Relaxed crystal structures

YAsS (P4/nmm), relaxed in r2SCAN:
{"group": "P4/nmm", "origin": 2, "cell": {"a": 3.814, "c": 8.521}, "sites": [["As", "2a", 0.75, 0.25, 0], ["Y", "2c", 0.25, 0.25, 0.2907], ["S", "2c", 0.25, 0.25, 0.626]]}

YThS2 (R-3m), relaxed in r2SCAN:
{"group": "R-3m", "cell": {"a": 3.883, "c": 20.454}, "sites": [["Y", "3a", 0, 0, 0], ["Th", "3b", 0, 0, 0.5], ["S", "6c", 0, 0, 0.2562]]}

YThS2 (P4/mmm), relaxed in r2SCAN:
{"group": "P4/mmm", "cell": {"a": 3.989, "c": 5.636}, "sites": [["Y", "1a", 0, 0, 0], ["Th", "1d", 0.5, 0.5, 0.5], ["S", "1c", 0.5, 0.5, 0], ["S", "1b", 0, 0, 0.5]]}

YZrS2 (P63/mmc), relaxed in r2SCAN:
{"group": "P6_3/mmc", "cell": {"a": 3.661, "c": 13.365}, "sites": [["Y", "2a", 0, 0, 0], ["Zr", "2d", "1/3", "2/3", 0.75], ["S", "4f", "1/3", "2/3", 0.13]]}

YPaS2 (R-3m), relaxed in r2SCAN:
{"group": "R-3m", "cell": {"a": 3.797, "c": 20.206}, "sites": [["Y", "3a", 0, 0, 0], ["Pa", "3b", 0, 0, 0.5], ["S", "6c", 0, 0, 0.2527]]}
